Relaxed structures from a DFT study of P on S's site in free-standing monolayer 1T-HfS2

They can include metastable forms and reference structures, such as a clean host or a free molecule. Learned potentials proposed many of the starting structures, and made any amorphous part.

A slab (Hf36PS71, charge +2, net moment 1 μB), relaxed in r2SCAN+rVV10:
108
Lattice="21.7999 0 0 -10.8999 18.8793 0 0 0 19" pbc="T T F"
S 19.978 0.948 8.013
S 16.32 1.053 8.03
S 0.077 4.247 7.999
S 18.117 4.222 7.955
S 3.826 4.312 7.959
S -1.838 7.366 8.021
S 1.86 7.384 8.009
S 5.534 7.386 8.032
S -0.015 10.513 8.012
S 3.657 10.501 8.019
S 7.305 10.468 8.049
S 9.088 13.543 8.038
S 1.796 13.647 8.016
S 5.452 13.611 8.023
S -1.849 13.656 8.048
S 10.894 16.561 7.972
S 7.252 16.725 8.021
S -0.034 16.799 8.049
S 3.606 16.783 8.018
S 9.054 1.066 8.09
S 12.696 1.063 8.066
S 7.317 4.21 8.098
S 10.92 4.199 8.102
S 14.547 4.193 8.089
S 9.128 7.336 8.097
S 12.742 7.328 8.11
S 16.358 7.331 8.087
S -3.657 10.5 8.062
S 10.928 10.455 8.098
S 14.54 10.471 8.102
S 12.728 13.586 8.101
S -5.48 13.653 8.09
S -3.681 16.808 8.088
S 5.348 1.04 8.17
S -7.312 16.875 8.173
S 1.529 1.211 8.526
Hf 19.888 3.2 9.224
Hf 2.068 3.559 9.405
Hf -0.005 6.385 9.407
Hf 1.813 9.495 9.428
Hf 3.611 12.599 9.444
Hf 5.4 15.708 9.437
Hf 10.67 18.453 9.43
Hf 7.184 18.839 9.421
Hf 7.275 0.014 9.52
Hf 10.892 -0.002 9.503
Hf 12.715 3.143 9.531
Hf 16.316 3.128 9.519
Hf 5.53 3.178 9.548
Hf 9.114 3.158 9.546
Hf -3.634 6.33 9.514
Hf 7.325 6.312 9.541
Hf 14.546 6.286 9.547
Hf 3.747 6.467 9.463
Hf -5.448 9.442 9.529
Hf 9.111 9.423 9.539
Hf -1.817 9.478 9.464
Hf 5.484 9.488 9.483
Hf 7.242 12.533 9.486
Hf 10.912 12.525 9.545
Hf -3.636 12.594 9.502
Hf -0.014 12.611 9.459
Hf 14.54 12.554 9.548
Hf 8.989 15.548 9.472
Hf -5.457 15.72 9.521
Hf -1.834 15.743 9.494
Hf 1.787 15.732 9.462
Hf 3.599 18.859 9.471
Hf 10.93 6.291 9.554
Hf 12.734 9.415 9.555
Hf 12.728 15.644 9.553
Hf -7.234 18.86 9.746
P 0.443 1.846 10.367
S 18.284 2.099 10.82
S -1.755 5.144 10.813
S 14.563 2.068 10.944
S 16.402 5.216 10.944
S 5.46 5.31 10.937
S 1.852 5.399 10.924
S -3.591 8.379 10.939
S 0.012 8.415 10.883
S 3.637 8.46 10.916
S -1.81 11.548 10.917
S 1.806 11.554 10.89
S 5.424 11.551 10.923
S 7.208 14.643 10.923
S 10.85 14.641 10.944
S -3.644 14.695 10.946
S -0.012 14.689 10.913
S 3.611 14.682 10.894
S 8.964 17.719 10.941
S -1.832 17.834 10.946
S 1.808 17.818 10.921
S 5.431 17.807 10.893
S 7.283 2.107 10.979
S 10.918 2.083 10.966
S 3.638 2.242 10.966
S 9.104 5.248 10.987
S 12.745 5.226 10.982
S 7.266 8.414 10.954
S 10.915 8.382 10.989
S 14.565 8.375 10.981
S -5.426 11.528 10.965
S 9.063 11.525 10.956
S 12.724 11.517 10.989
S -7.265 14.665 10.982
S -9.198 17.753 10.976
S -5.442 17.827 11.045

A slab (Hf36PS71, charge +2, net moment 3 μB), relaxed in r2SCAN+rVV10:
108
Lattice="21.7999 0 0 -10.8999 18.8793 0 0 0 19" pbc="T T F"
S 1.811 1.052 7.958
S 5.472 1.069 8.041
S 16.325 1.068 8.041
S 19.985 1.052 7.96
S -0.002 4.19 7.96
S 3.734 4.254 7.979
S 18.064 4.253 7.98
S -1.848 7.352 8.04
S 1.845 7.352 8.04
S 10.898 16.66 7.977
S -7.274 16.75 8.04
S 7.271 16.75 8.041
S 9.089 1.07 8.091
S 12.707 1.07 8.091
S 7.29 4.218 8.11
S 10.898 4.214 8.133
S 14.507 4.218 8.11
S 5.481 7.351 8.11
S 16.316 7.351 8.11
S -3.657 10.484 8.09
S -0.002 10.49 8.059
S 3.655 10.484 8.09
S 7.282 10.478 8.134
S 14.515 10.478 8.133
S -5.467 13.617 8.09
S -1.824 13.631 8.071
S 1.821 13.631 8.071
S 5.464 13.617 8.09
S 9.089 13.601 8.111
S 12.707 13.601 8.111
S -3.634 16.78 8.06
S -0.002 16.787 8.072
S 3.63 16.78 8.06
S 9.09 7.346 8.158
S 12.706 7.346 8.158
S 10.898 10.477 8.158
Hf 1.933 3.216 9.263
Hf 19.864 3.214 9.268
Hf 10.898 18.74 9.259
Hf -0.001 6.324 9.419
Hf -7.242 18.863 9.419
Hf 7.238 18.863 9.42
Hf 5.5 3.145 9.516
Hf 16.296 3.145 9.516
Hf -3.661 6.337 9.516
Hf 3.658 6.338 9.516
Hf -1.816 9.456 9.493
Hf 1.813 9.456 9.492
Hf -3.629 12.589 9.518
Hf -0.002 12.592 9.503
Hf 3.626 12.589 9.518
Hf -9.058 15.686 9.516
Hf -5.435 15.725 9.493
Hf -1.812 15.729 9.503
Hf 1.809 15.729 9.503
Hf 5.432 15.725 9.492
Hf 9.055 15.687 9.517
Hf -3.621 18.868 9.493
Hf -0.002 18.872 9.518
Hf 3.618 18.868 9.494
Hf 9.096 3.146 9.559
Hf 12.7 3.145 9.559
Hf 7.28 6.301 9.59
Hf 10.898 6.297 9.603
Hf 14.516 6.301 9.59
Hf 9.086 9.436 9.604
Hf 12.711 9.436 9.603
Hf -5.459 9.452 9.558
Hf 5.455 9.452 9.559
Hf -7.26 12.573 9.56
Hf 7.257 12.573 9.56
Hf 10.898 12.567 9.591
P 0 2.094 10.801
S 3.56 2.108 10.842
S 18.235 2.107 10.844
S -1.792 5.179 10.844
S 1.789 5.178 10.842
S -9.131 17.886 10.84
S 9.128 17.886 10.84
S -0.001 8.355 10.909
S -1.811 11.529 10.944
S 1.807 11.529 10.944
S -3.638 14.694 10.944
S -0.002 14.683 10.942
S 3.634 14.694 10.944
S -5.483 17.848 10.909
S -1.829 17.827 10.944
S 1.825 17.827 10.944
S 5.479 17.847 10.909
S 7.245 2.08 10.963
S 10.898 2.079 10.986
S 14.552 2.08 10.963
S 5.419 5.227 10.963
S 9.075 5.227 11.019
S 12.722 5.227 11.019
S 16.377 5.227 10.963
S -3.61 8.382 10.962
S 3.607 8.382 10.963
S 7.248 8.393 11.019
S 10.898 8.39 11.042
S 14.549 8.393 11.019
S -5.435 11.545 10.986
S 5.432 11.546 10.986
S 12.726 11.55 11.019
S 9.071 11.55 11.02
S -7.264 14.709 10.963
S 7.26 14.709 10.963
S 10.898 14.716 10.964

A slab (Hf36PS71, net moment 1 μB), relaxed in r2SCAN+rVV10:
108
Lattice="21.7999 0 0 -10.8999 18.8793 0 0 0 19" pbc="T T F"
S 5.447 1.046 8.071
S 9.082 1.05 8.064
S 16.353 1.047 8.058
S 1.806 1.051 8.091
S 12.715 1.051 8.058
S 19.998 1.051 8.085
S 0.003 4.187 8.075
S 3.667 4.213 8.059
S 7.276 4.198 8.067
S 10.9 4.198 8.066
S 14.523 4.2 8.062
S 18.137 4.214 8.051
S -1.816 7.343 8.06
S 1.819 7.342 8.06
S 5.459 7.348 8.064
S 9.087 7.344 8.068
S 12.715 7.344 8.069
S 16.341 7.35 8.065
S -3.637 10.49 8.063
S 0 10.489 8.056
S 3.638 10.488 8.058
S 7.271 10.486 8.067
S 10.902 10.486 8.072
S 14.531 10.489 8.072
S -5.452 13.634 8.069
S -1.819 13.635 8.06
S 1.817 13.634 8.055
S 5.453 13.632 8.059
S 9.084 13.623 8.069
S 12.72 13.625 8.074
S 10.902 16.743 8.068
S -7.267 16.784 8.075
S -3.636 16.782 8.065
S -0.002 16.782 8.057
S 3.634 16.781 8.054
S 7.271 16.781 8.063
Hf 7.27 -0.001 9.503
Hf 10.9 0 9.496
Hf 14.531 0 9.491
Hf 5.458 3.145 9.507
Hf 9.085 3.148 9.503
Hf 12.713 3.147 9.501
Hf 16.338 3.149 9.492
Hf 1.849 3.172 9.489
Hf 19.949 3.168 9.49
Hf -3.64 6.301 9.497
Hf 0.004 6.304 9.503
Hf 3.645 6.303 9.503
Hf 7.272 6.294 9.504
Hf 10.901 6.294 9.507
Hf 14.53 6.296 9.505
Hf -5.452 9.442 9.506
Hf -1.818 9.442 9.495
Hf 1.819 9.444 9.491
Hf 5.454 9.442 9.502
Hf 9.085 9.439 9.508
Hf 12.716 9.439 9.51
Hf -7.266 12.584 9.512
Hf -3.633 12.586 9.502
Hf 0 12.587 9.493
Hf 3.634 12.586 9.494
Hf 7.268 12.584 9.503
Hf 10.899 12.581 9.511
Hf -5.449 15.73 9.505
Hf -1.816 15.732 9.496
Hf 1.817 15.732 9.49
Hf 5.45 15.73 9.492
Hf 9.08 15.724 9.508
Hf 12.719 15.721 9.512
Hf 10.902 18.84 9.504
Hf -7.259 18.875 9.524
Hf 7.261 18.876 9.508
P 0.001 2.1 10.927
S 3.653 2.101 10.942
S 7.275 2.095 10.942
S 10.901 2.094 10.938
S 14.529 2.094 10.933
S 18.147 2.098 10.933
S 5.456 5.25 10.941
S 9.085 5.244 10.943
S 12.716 5.242 10.942
S 16.347 5.245 10.936
S -1.824 5.262 10.933
S 1.824 5.264 10.937
S -3.631 8.396 10.937
S 0.001 8.399 10.934
S 3.633 8.399 10.936
S 7.267 8.392 10.943
S 10.9 8.389 10.946
S 14.534 8.39 10.945
S -5.445 11.537 10.944
S -1.813 11.539 10.934
S 1.816 11.539 10.93
S 5.446 11.539 10.937
S 9.08 11.535 10.946
S 12.718 11.534 10.949
S -7.259 14.678 10.948
S -3.628 14.684 10.939
S 0.003 14.684 10.93
S 3.631 14.684 10.929
S 7.257 14.678 10.939
S 10.899 14.675 10.948
S -9.071 17.812 10.949
S -5.441 17.826 10.948
S -1.813 17.828 10.936
S 1.818 17.828 10.93
S 5.442 17.826 10.934
S 9.067 17.812 10.943

A slab (Hf36PS71, net moment 1 μB), relaxed in r2SCAN+rVV10:
108
Lattice="21.7999 0 0 -10.8999 18.8793 0 0 0 19" pbc="T T F"
S 1.917 1.098 7.874
S 19.869 1.178 7.943
S 10.955 16.706 7.932
S 3.728 4.277 7.966
S 12.753 13.472 8.013
S 5.424 13.622 8.035
S 9.101 13.573 8.033
S 7.223 16.775 7.975
S 5.463 1.067 8.089
S 12.69 1.068 8.146
S 16.303 1.096 8.109
S -0.053 4.208 8.124
S 7.358 4.234 8.063
S 1.788 7.366 8.093
S 5.489 7.377 8.054
S 9.149 7.354 8.103
S 3.616 10.497 8.085
S 7.291 10.474 8.072
S 10.948 10.455 8.138
S 1.77 13.642 8.123
S 3.58 16.797 8.085
S 9.063 1.046 8.157
S 10.943 4.204 8.161
S 14.568 4.204 8.218
S -1.842 7.33 8.224
S 12.772 7.333 8.208
S -3.646 10.482 8.235
S -0.041 10.497 8.164
S 14.567 10.459 8.223
S -5.465 13.643 8.219
S -1.858 13.648 8.182
S -3.686 16.796 8.194
S -0.052 16.792 8.159
S -7.335 16.856 8.216
S 18.215 4.176 8.261
S 16.391 7.315 8.256
Hf 21.724 0.04 9.055
Hf 1.888 3.219 9.32
Hf 12.694 15.463 9.288
Hf 5.495 3.213 9.447
Hf 9.052 15.73 9.389
Hf 14.519 0 9.549
Hf 3.629 0.163 9.522
Hf 3.667 6.341 9.476
Hf 7.294 6.315 9.51
Hf 9.082 9.417 9.547
Hf 1.819 9.454 9.546
Hf 5.458 9.462 9.504
Hf 3.616 12.592 9.519
Hf 7.25 12.591 9.466
Hf 5.421 15.725 9.456
Hf 7.23 18.849 9.454
Hf 7.264 0.033 9.619
Hf 10.893 0.01 9.597
Hf -1.774 3.08 9.646
Hf 12.728 3.147 9.623
Hf 9.102 3.166 9.572
Hf 0.029 6.299 9.594
Hf 10.924 6.291 9.606
Hf -1.807 9.438 9.647
Hf 10.843 12.509 9.559
Hf -3.632 12.597 9.646
Hf -0.013 12.595 9.602
Hf -1.848 15.748 9.622
Hf 1.791 15.738 9.556
Hf -5.493 15.766 9.634
Hf 16.366 3.126 9.652
Hf -3.6 6.263 9.719
Hf 14.554 6.273 9.685
Hf -5.424 9.4 9.689
Hf 12.73 9.415 9.651
Hf -7.219 12.513 9.663
S 9.131 17.838 10.725
S 3.683 2.258 10.885
S 1.891 5.213 10.903
S 5.47 5.285 10.926
S 3.658 8.398 10.949
S 5.46 11.556 10.936
S 3.651 14.693 10.947
S 7.286 14.708 10.873
S 10.915 14.742 10.855
S 5.472 17.803 10.929
P 0.311 1.842 10.963
S 18.207 1.995 11.009
S 10.89 2.102 11.034
S 14.538 2.055 11.046
S 7.247 2.159 10.982
S 9.07 5.263 11
S 0.046 8.385 11.035
S 7.261 8.409 10.964
S 10.877 8.395 11.039
S 1.835 11.545 11
S 12.68 11.547 11.038
S 9.051 11.558 10.983
S -7.403 14.725 10.973
S -0.006 14.701 11.028
S 1.816 17.825 11.005
S -5.565 17.912 11.015
S -1.725 5.166 11.085
S 12.708 5.232 11.086
S 16.371 5.202 11.122
S -3.598 8.383 11.126
S 14.534 8.384 11.113
S -5.45 11.546 11.123
S -1.808 11.55 11.07
S -3.681 14.719 11.071
S -1.847 17.857 11.055
S -9.509 18.841 11.099

A slab (Hf36PS71, charge +1), relaxed in r2SCAN+rVV10:
108
Lattice="21.7999 0 0 -10.8999 18.8793 0 0 0 19" pbc="T T F"
S 1.926 1.097 7.863
S 10.959 16.708 7.915
S 19.866 1.188 7.952
S 3.735 4.277 7.965
S 12.757 13.465 8.017
S 5.42 13.621 8.034
S 9.105 13.57 8.023
S 7.221 16.78 7.966
S 5.468 1.067 8.102
S 16.3 1.102 8.116
S -0.06 4.207 8.134
S 7.36 4.234 8.073
S 9.151 7.35 8.121
S 1.787 7.365 8.102
S 5.49 7.375 8.058
S 3.614 10.495 8.086
S 7.294 10.469 8.071
S 10.95 10.452 8.142
S 1.767 13.641 8.122
S 3.577 16.801 8.083
S 9.062 1.048 8.168
S 12.689 1.072 8.162
S 10.944 4.203 8.176
S 14.567 4.206 8.235
S -1.846 7.329 8.235
S 12.773 7.33 8.223
S -3.647 10.48 8.243
S -0.042 10.495 8.17
S 14.569 10.457 8.232
S -5.466 13.64 8.22
S -1.857 13.649 8.192
S -3.685 16.799 8.198
S -0.054 16.795 8.163
S -7.334 16.861 8.209
S 18.214 4.176 8.277
S 16.391 7.311 8.278
Hf 21.729 0.044 9.034
Hf 1.889 3.22 9.307
Hf 12.694 15.468 9.269
Hf 5.42 15.726 9.445
Hf 9.051 15.733 9.374
Hf 7.231 18.85 9.448
Hf 3.625 0.162 9.52
Hf 5.493 3.212 9.451
Hf 3.666 6.339 9.479
Hf 7.29 6.313 9.518
Hf 1.819 9.452 9.549
Hf 5.456 9.461 9.504
Hf 3.615 12.592 9.516
Hf 7.246 12.592 9.452
Hf 7.263 0.034 9.629
Hf 10.892 0.01 9.605
Hf 14.519 -0.001 9.554
Hf 12.728 3.144 9.638
Hf 9.101 3.165 9.586
Hf 0.032 6.3 9.599
Hf 10.923 6.289 9.62
Hf 9.08 9.416 9.551
Hf 10.842 12.511 9.555
Hf -3.629 12.599 9.647
Hf -0.011 12.595 9.604
Hf -1.846 15.749 9.625
Hf 1.791 15.739 9.556
Hf -5.49 15.768 9.633
Hf -1.775 3.078 9.664
Hf 16.366 3.125 9.667
Hf -3.599 6.262 9.735
Hf 14.553 6.271 9.702
Hf -5.423 9.4 9.697
Hf -1.805 9.436 9.653
Hf 12.729 9.414 9.659
Hf -7.219 12.516 9.668
S 9.138 17.837 10.709
S 10.917 14.749 10.839
P 0.317 1.832 10.949
S 3.676 2.258 10.882
S 1.891 5.21 10.901
S 5.467 5.284 10.925
S 5.462 11.561 10.93
S 3.655 14.694 10.941
S 7.289 14.709 10.858
S 5.476 17.798 10.918
S 18.208 1.985 11.017
S 10.889 2.1 11.046
S 7.242 2.157 10.991
S 9.067 5.265 11.011
S 0.049 8.385 11.04
S 3.659 8.398 10.951
S 7.261 8.411 10.967
S 10.874 8.398 11.046
S 1.838 11.547 10.994
S 9.048 11.563 10.967
S 12.676 11.556 11.039
S -7.41 14.731 10.964
S -0.005 14.7 11.029
S 1.817 17.822 11.009
S -5.569 17.909 11.014
S 14.538 2.05 11.057
S -1.721 5.166 11.087
S 12.706 5.231 11.093
S 16.37 5.202 11.137
S -3.599 8.385 11.136
S 14.533 8.388 11.122
S -5.449 11.548 11.115
S -1.808 11.554 11.073
S -3.682 14.72 11.07
S -1.846 17.854 11.055
S -9.511 18.835 11.091

A slab (Hf36PS71, charge +1), relaxed in r2SCAN+rVV10:
108
Lattice="21.7999 0 0 -10.8999 18.8793 0 0 0 19" pbc="T T F"
S 18.183 4.186 7.924
S 19.972 0.88 8
S 12.691 1.046 8.027
S 16.327 1.026 7.991
S 10.91 4.191 8.049
S 14.553 4.181 8.013
S 0.14 4.29 7.999
S 12.735 7.332 8.036
S 16.373 7.333 8.014
S -1.808 7.375 7.992
S 1.872 7.39 8.031
S 5.508 7.377 8.041
S -3.644 10.513 8.03
S -0.007 10.519 8.014
S 3.651 10.505 8.026
S 7.291 10.476 8.038
S 1.796 13.647 8.019
S 5.446 13.612 8.028
S 9.083 13.569 8.046
S -1.847 13.662 8.044
S 7.255 16.709 8.034
S -0.039 16.793 8.042
S 3.605 16.772 8.013
S 9.034 1.054 8.074
S 7.285 4.203 8.094
S 3.75 4.276 8.066
S 9.108 7.339 8.059
S 10.917 10.47 8.062
S 14.543 10.482 8.053
S 12.719 13.616 8.1
S -5.48 13.674 8.079
S 10.89 16.64 8.071
S -3.693 16.815 8.099
S 5.314 1.037 8.211
S -7.326 16.904 8.215
S 1.485 1.239 8.681
Hf -1.763 3.116 9.231
Hf 16.379 3.132 9.427
Hf -3.605 6.275 9.428
Hf 14.563 6.276 9.449
Hf -0.011 6.372 9.415
Hf 1.808 9.491 9.443
Hf 5.402 15.715 9.446
Hf 7.194 18.852 9.417
Hf 7.256 0.022 9.537
Hf 10.888 0.006 9.482
Hf 12.733 3.143 9.469
Hf 9.105 3.158 9.507
Hf 7.319 6.305 9.522
Hf 10.934 6.286 9.487
Hf 3.731 6.45 9.495
Hf -5.438 9.427 9.471
Hf 9.112 9.423 9.507
Hf 12.741 9.414 9.49
Hf -1.824 9.469 9.454
Hf 5.479 9.484 9.482
Hf 7.244 12.54 9.485
Hf 10.915 12.536 9.527
Hf -3.645 12.594 9.487
Hf -0.02 12.611 9.462
Hf 3.609 12.601 9.453
Hf 14.535 12.562 9.514
Hf 8.996 15.572 9.5
Hf -5.476 15.731 9.54
Hf -1.844 15.748 9.494
Hf 1.785 15.738 9.461
Hf 3.605 18.87 9.451
Hf 5.498 3.173 9.587
Hf 2.007 3.534 9.595
Hf 12.715 15.677 9.593
Hf 10.661 18.522 9.6
Hf 3.629 0.001 9.829
P 0.32 1.913 10.561
S 18.276 2.102 10.799
S -1.765 5.149 10.798
S 10.931 2.098 10.922
S 14.579 2.092 10.878
S 12.759 5.233 10.906
S 16.403 5.214 10.865
S 9.121 5.253 10.946
S -3.605 8.354 10.88
S -0.003 8.432 10.885
S 7.278 8.414 10.935
S 10.927 8.374 10.933
S 14.564 8.359 10.909
S 3.641 8.472 10.932
S -5.434 11.509 10.927
S -1.823 11.547 10.907
S 5.427 11.549 10.925
S 9.068 11.515 10.938
S 1.802 11.562 10.899
S 7.2 14.637 10.936
S -3.645 14.688 10.944
S -0.017 14.694 10.912
S 3.604 14.684 10.899
S -1.826 17.84 10.942
S 1.805 17.832 10.904
S 5.412 17.814 10.885
S 7.313 2.114 10.981
S 5.477 5.325 10.96
S 1.829 5.463 11.008
S 12.728 11.499 10.951
S -7.256 14.636 10.986
S 10.844 14.619 10.967
S 8.9 17.713 11.012
S 3.7 2.236 11.065
S -9.167 17.703 11.069
S -5.432 17.821 11.076

A slab (Hf36PS71, charge +2, net moment 3 μB), relaxed in HSE06:
108
Lattice="21.8967 0 0 -10.9484 18.9631 0 0 0 19" pbc="T T F"
S 1.81 1.062 7.927
S 20.088 1.062 7.926
S 0.001 4.195 7.927
S 3.8 4.3 7.93
S 18.098 4.3 7.926
S 10.949 16.681 7.928
S 5.511 1.076 8.039
S 16.386 1.076 8.037
S -1.862 7.394 8.037
S 1.864 7.394 8.038
S -7.3 16.813 8.038
S 7.301 16.812 8.038
S 9.137 1.076 8.118
S 12.76 1.075 8.117
S 7.336 4.242 8.13
S 14.56 4.242 8.127
S 5.518 7.392 8.13
S 16.379 7.392 8.127
S -3.675 10.535 8.117
S 0.001 10.545 8.083
S 3.676 10.534 8.119
S 9.13 13.648 8.129
S 12.767 13.648 8.129
S -5.487 13.672 8.118
S -1.828 13.693 8.11
S 1.829 13.693 8.11
S 5.488 13.672 8.118
S 3.641 16.85 8.083
S -3.64 16.85 8.083
S 0 16.86 8.11
S 10.948 4.237 8.165
S 9.136 7.381 8.195
S 12.76 7.381 8.193
S 7.32 10.522 8.166
S 10.948 10.52 8.194
S 14.577 10.523 8.164
Hf 2.008 3.266 9.155
Hf 19.89 3.266 9.151
Hf 10.949 18.751 9.152
Hf 0 6.349 9.386
Hf -7.273 18.948 9.386
Hf 7.274 18.948 9.385
Hf 5.548 3.16 9.515
Hf 16.349 3.16 9.512
Hf -3.686 6.385 9.512
Hf 3.686 6.384 9.515
Hf -1.821 9.5 9.502
Hf 1.821 9.5 9.503
Hf -3.642 12.645 9.546
Hf 0 12.648 9.538
Hf 3.643 12.645 9.548
Hf -9.086 15.738 9.514
Hf 9.087 15.738 9.514
Hf -5.455 15.795 9.503
Hf -1.818 15.798 9.538
Hf 1.819 15.798 9.538
Hf 5.456 15.796 9.503
Hf -3.634 18.95 9.504
Hf 3.635 18.95 9.502
Hf 0 18.955 9.547
Hf 9.144 3.16 9.584
Hf 12.753 3.16 9.583
Hf 7.318 6.331 9.616
Hf 10.949 6.327 9.639
Hf 14.579 6.331 9.613
Hf -5.484 9.499 9.582
Hf 5.485 9.498 9.585
Hf 9.129 9.478 9.64
Hf 12.768 9.478 9.639
Hf -7.288 12.623 9.583
Hf 7.289 12.624 9.584
Hf 10.949 12.619 9.615
P 0.002 2.103 10.832
S 3.542 2.132 10.788
S 18.355 2.133 10.785
S -1.794 5.16 10.785
S 1.794 5.161 10.788
S -9.2 17.989 10.787
S 9.201 17.989 10.786
S 0 8.366 10.899
S -5.527 17.939 10.899
S 5.528 17.94 10.898
S 7.269 2.089 10.972
S 10.949 2.089 11.01
S 14.629 2.09 10.97
S 5.434 5.243 10.963
S 9.114 5.248 11.045
S 12.785 5.248 11.043
S 16.464 5.243 10.959
S -3.619 8.409 10.97
S 3.62 8.409 10.972
S 7.278 8.427 11.045
S 14.62 8.427 11.043
S -5.459 11.596 11.009
S -1.818 11.57 10.965
S 1.818 11.57 10.966
S 5.46 11.596 11.011
S 9.114 11.607 11.045
S 12.784 11.606 11.044
S 0 14.748 10.974
S -7.299 14.783 10.971
S -3.661 14.763 10.966
S 3.662 14.763 10.966
S 7.3 14.784 10.972
S 10.949 14.796 10.961
S -1.843 17.912 10.966
S 1.844 17.912 10.965
S 10.949 8.427 11.074

A slab (Hf36PS71, charge +1), relaxed in HSE06:
108
Lattice="21.8967 0 0 -10.9484 18.9631 0 0 0 19" pbc="T T F"
S 1.943 1.094 7.863
S 11.015 16.782 7.926
S 19.952 1.197 7.955
S 3.762 4.299 7.955
S 12.814 13.504 8.016
S 9.147 13.627 8.031
S 5.447 13.681 8.041
S 7.255 16.851 7.972
S 5.49 1.067 8.112
S 16.373 1.104 8.122
S -0.068 4.225 8.13
S 7.397 4.25 8.078
S 1.795 7.4 8.098
S 5.521 7.409 8.058
S 9.194 7.379 8.13
S 3.632 10.542 8.089
S 7.33 10.515 8.078
S 1.776 13.701 8.129
S 3.595 16.873 8.092
S 9.102 1.049 8.179
S 12.746 1.074 8.172
S 10.994 4.219 8.187
S 14.63 4.221 8.244
S -1.856 7.361 8.236
S 12.828 7.358 8.235
S -0.043 10.542 8.173
S 10.998 10.49 8.152
S 14.633 10.494 8.241
S -5.49 13.7 8.232
S -1.866 13.709 8.202
S -7.373 16.937 8.231
S -3.704 16.871 8.212
S -0.055 16.867 8.173
S 18.294 4.19 8.283
S 16.462 7.339 8.286
S -3.665 10.525 8.25
Hf 21.825 0.05 9.038
Hf 1.899 3.238 9.281
Hf 12.752 15.514 9.262
Hf 5.52 3.227 9.449
Hf 9.095 15.799 9.374
Hf 7.264 18.932 9.449
Hf 3.64 0.172 9.532
Hf 7.323 6.339 9.52
Hf 3.683 6.369 9.468
Hf 1.828 9.494 9.544
Hf 5.481 9.501 9.503
Hf 3.632 12.647 9.518
Hf 7.279 12.645 9.457
Hf 5.446 15.794 9.45
Hf 7.294 0.032 9.638
Hf 10.94 0.007 9.611
Hf 9.143 3.175 9.593
Hf 12.785 3.154 9.645
Hf 0.033 6.328 9.593
Hf 10.971 6.312 9.629
Hf 9.12 9.453 9.557
Hf -0.011 12.649 9.607
Hf 10.89 12.556 9.558
Hf -5.518 15.834 9.644
Hf -1.855 15.817 9.633
Hf 1.8 15.807 9.561
Hf 3.635 18.96 9.559
Hf -1.782 3.089 9.667
Hf 16.44 3.137 9.67
Hf -3.613 6.285 9.735
Hf 14.619 6.295 9.709
Hf -5.445 9.435 9.702
Hf 12.786 9.449 9.669
Hf -1.813 9.476 9.653
Hf -7.249 12.56 9.671
Hf -3.645 12.652 9.653
S 9.185 17.919 10.702
S 10.97 14.806 10.833
P 0.326 1.866 10.937
S 3.685 2.279 10.873
S 1.902 5.231 10.882
S 5.487 5.308 10.918
S 3.675 8.433 10.941
S 5.487 11.61 10.928
S 3.672 14.757 10.941
S 7.325 14.774 10.858
S 5.504 17.876 10.917
S 18.29 1.991 11.017
S 10.938 2.106 11.05
S 7.271 2.168 10.991
S 9.105 5.286 11.014
S 0.05 8.42 11.032
S 7.291 8.445 10.967
S 1.846 11.594 10.99
S 9.088 11.61 10.969
S 12.733 11.602 11.041
S -7.447 14.784 10.962
S -0.005 14.763 11.03
S 1.827 17.899 11.01
S -5.595 17.989 11.019
S 14.605 2.056 11.059
S -1.726 5.191 11.081
S 16.446 5.222 11.137
S 12.764 5.25 11.097
S -3.612 8.419 11.134
S 10.922 8.432 11.051
S 14.6 8.42 11.126
S -5.472 11.593 11.117
S -1.815 11.601 11.072
S -3.699 14.782 11.074
S -1.854 17.931 11.058
S -9.571 18.96 11.1
